Relaxed surfaces of GdZrNi2As2 (P63/mmc)

Miller indices refer to the conventional cell with roughly a = 4.0 Å, c = 15.0 Å. A slab's termination, or an adsorbate's site, needn't be the most stable one. Unless it was free, the lattice is the bulk crystal's, which may come from another functional.

A (0001) slab (8 As, 4 Gd, 8 Ni and 4 Zr atoms, net moment 1 μB), relaxed in r2SCAN:
24
Lattice="3.9836 0 0 0 6.8998 0 0 0 30.3998" pbc="T T F"
Gd 0 6.846 8.007
As 1.992 1.257 9.473
As 0 4.55 9.546
Ni 1.992 5.792 10.026
Ni 0 2.26 10.127
Zr 1.992 3.479 11.383
Zr 0 6.869 11.457
Ni 0 2.3 12.85
Ni 1.992 5.761 12.872
As 1.992 1.159 13.318
As 0 4.596 13.346
Gd 0 0.005 15.208
Gd 1.992 3.445 15.192
As 0 2.291 17.082
As 1.992 5.754 17.054
Ni 0 4.588 17.527
Ni 1.992 1.15 17.55
Zr 1.992 3.481 18.943
Zr 0 6.87 19.017
Ni 1.992 1.19 20.272
Ni 0 4.558 20.374
As 0 2.193 20.927
As 1.992 5.799 20.854
Gd 1.992 3.504 22.393

A (0001) slab (4 As, 2 Gd, 4 Ni and 2 Zr atoms, net moment 1.6 μB), relaxed in r2SCAN with the first 5 atoms held:
12
Lattice="3.9836 0 0 -1.9918 3.4499 0 0 0 28.5391" pbc="T T F"
As 0 2.3 11.479
Gd 0 0 13.339
As 1.992 1.15 15.2
Ni 0 2.3 15.711
Zr 0 0 17.094
As 0 2.3 7.785
Ni 1.992 1.15 8.261
Zr 0 0 9.533
Ni 1.992 1.15 11.025
Ni 0 2.3 18.482
As 1.992 1.15 19.025
Gd 0 0 20.746

A (10-13) slab (16 As, 8 Gd, 16 Ni and 8 Zr atoms, net moment 1.1 μB), relaxed in r2SCAN with the first 19 atoms held:
48
Lattice="3.9836 0 0 1.9918 18.2403 0 0 0 26.432" pbc="T T F"
Ni 3.984 6.832 11.329
Zr 1.992 17.417 11.64
As 1.992 1.389 11.768
Ni 3.984 15.626 11.802
As 1.992 10.183 12.241
Gd 3.984 12.368 12.35
As 1.992 14.552 12.459
As 3.984 5.106 12.933
Ni 3.984 9.109 12.898
Zr 1.992 7.318 13.06
Ni 3.984 17.903 13.372
Gd 3.984 2.269 13.771
Ni 1.992 4.875 14.17
Zr 3.984 15.46 14.481
Ni 1.992 13.669 14.643
As 1.992 17.672 14.609
As 3.984 8.226 15.082
Gd 1.992 10.41 15.191
As 3.984 12.595 15.3
Ni 1.992 4.019 8.26
Gd 3.984 6.111 8.252
As 3.984 3.041 8.539
Ni 1.992 8.847 8.702
Zr 1.992 1.084 8.946
Ni 1.992 17.549 9.181
As 3.984 12.086 9.359
As 3.984 16.417 9.427
Gd 1.992 14.247 9.577
As 1.992 7.06 10.124
Ni 1.992 11.139 10.082
Zr 3.984 9.357 10.277
Ni 3.984 1.608 10.502
Gd 1.992 4.206 10.94
As 1.992 3.124 15.713
Zr 3.984 5.389 15.848
Ni 1.992 7.179 15.792
Ni 1.992 15.954 16.204
Gd 1.992 0.211 16.788
Ni 3.984 2.932 16.901
Zr 1.992 13.492 17.212
Ni 3.984 11.509 17.317
As 3.984 15.519 17.438
Gd 3.984 8.522 17.971
As 1.992 6.325 18.112
As 1.992 10.737 18.184
Ni 3.984 5.203 18.308
Zr 1.992 3.348 18.541
As 3.984 1.455 18.731

A (10-12) slab (16 As, 8 Gd, 16 Ni and 8 Zr atoms, net moment 0.2 μB), relaxed in r2SCAN:
48
Lattice="3.9836 0 0 0 16.5288 0 0 0 28.4281" pbc="T T F"
As 0 3.877 7.661
Zr 1.992 1.997 8.16
Ni 0 0.244 8.729
As 1.992 15.698 9.081
Gd 1.992 5.229 9.434
Ni 0 8.286 9.647
Gd 0 13.589 9.587
Ni 0 2.666 9.692
As 1.992 11.407 9.735
Ni 0 10.646 10.643
As 1.992 2.702 10.927
Zr 0 0.481 11.203
As 0 6.575 11.191
Zr 1.992 8.89 11.154
Ni 1.992 15.251 11.518
As 0 14.367 12.391
Ni 1.992 6.573 12.485
Gd 1.992 12.215 12.643
Gd 0 3.947 12.652
Ni 1.992 1.268 12.769
As 0 10.056 12.933
Ni 1.992 9.079 13.712
As 0 1.273 14.034
Zr 0 7.355 14.179
Zr 1.992 15.622 14.249
As 1.992 5.175 14.394
Ni 0 13.897 14.716
As 1.992 12.921 15.495
Ni 0 5.18 15.659
Gd 1.992 2.501 15.776
Gd 0 10.762 15.785
Ni 0 16.403 15.943
As 1.992 8.61 16.037
Ni 0 7.726 16.91
Zr 1.992 5.967 17.226
As 1.992 16.402 17.237
Zr 0 14.087 17.274
As 0 3.745 17.501
Ni 1.992 12.331 17.785
Ni 1.992 3.782 18.736
As 0 11.569 18.693
Gd 1.992 9.388 18.841
Ni 1.992 14.691 18.781
Gd 0 1.218 18.994
As 0 7.278 19.347
Ni 1.992 6.204 19.699
Zr 0 4.451 20.268
As 1.992 2.571 20.767
